Relaxed crystal structures

RbRuAs (P4/nmm), relaxed in r2SCAN+rVV10:
{"group": "P4/nmm", "origin": 2, "cell": {"a": 4.115, "c": 11.163}, "sites": [["Rb", "2c", 0.25, 0.25, 0.2796], ["Ru", "2a", 0.75, 0.25, 0], ["As", "2c", 0.25, 0.25, 0.8856]]}

ThAs2 (P4/nmm), relaxed in r2SCAN+rVV10:
{"group": "P4/nmm", "origin": 2, "cell": {"a": 4.095, "c": 8.567}, "sites": [["Th", "2c", 0.25, 0.25, 0.2821], ["As", "2a", 0.75, 0.25, 0], ["As", "2c", 0.25, 0.25, 0.6372]]}

LiRuAs (P4/nmm), relaxed in r2SCAN+rVV10:
{"group": "P4/nmm", "origin": 2, "cell": {"a": 4.014, "c": 6.03}, "sites": [["Li", "2c", 0.25, 0.25, 0.3335], ["Ru", "2a", 0.75, 0.25, 0], ["As", "2c", 0.25, 0.25, 0.7721]]}

LiOsAs (P4/nmm), relaxed in r2SCAN+rVV10:
{"group": "P4/nmm", "origin": 2, "cell": {"a": 4.032, "c": 6.016}, "sites": [["Li", "2c", 0.25, 0.25, 0.3289], ["Os", "2a", 0.75, 0.25, 0], ["As", "2c", 0.25, 0.25, 0.7668]]}

KOsAs (P4/nmm), relaxed in r2SCAN+rVV10:
{"group": "P4/nmm", "origin": 2, "cell": {"a": 4.043, "c": 10.588}, "sites": [["K", "2c", 0.25, 0.25, 0.2865], ["Os", "2a", 0.75, 0.25, 0], ["As", "2c", 0.25, 0.25, 0.8697]]}

RbRhAs (P4/nmm), relaxed in r2SCAN+rVV10:
{"group": "P4/nmm", "origin": 2, "cell": {"a": 4.021, "c": 11.153}, "sites": [["Rb", "2c", 0.25, 0.25, 0.2965], ["Rh", "2a", 0.75, 0.25, 0], ["As", "2c", 0.25, 0.25, 0.8772]]}

KRhAs (P4/nmm), relaxed in r2SCAN+rVV10:
{"group": "P4/nmm", "origin": 2, "cell": {"a": 4.002, "c": 10.409}, "sites": [["K", "2c", 0.25, 0.25, 0.3005], ["Rh", "2a", 0.75, 0.25, 0], ["As", "2c", 0.25, 0.25, 0.8669]]}
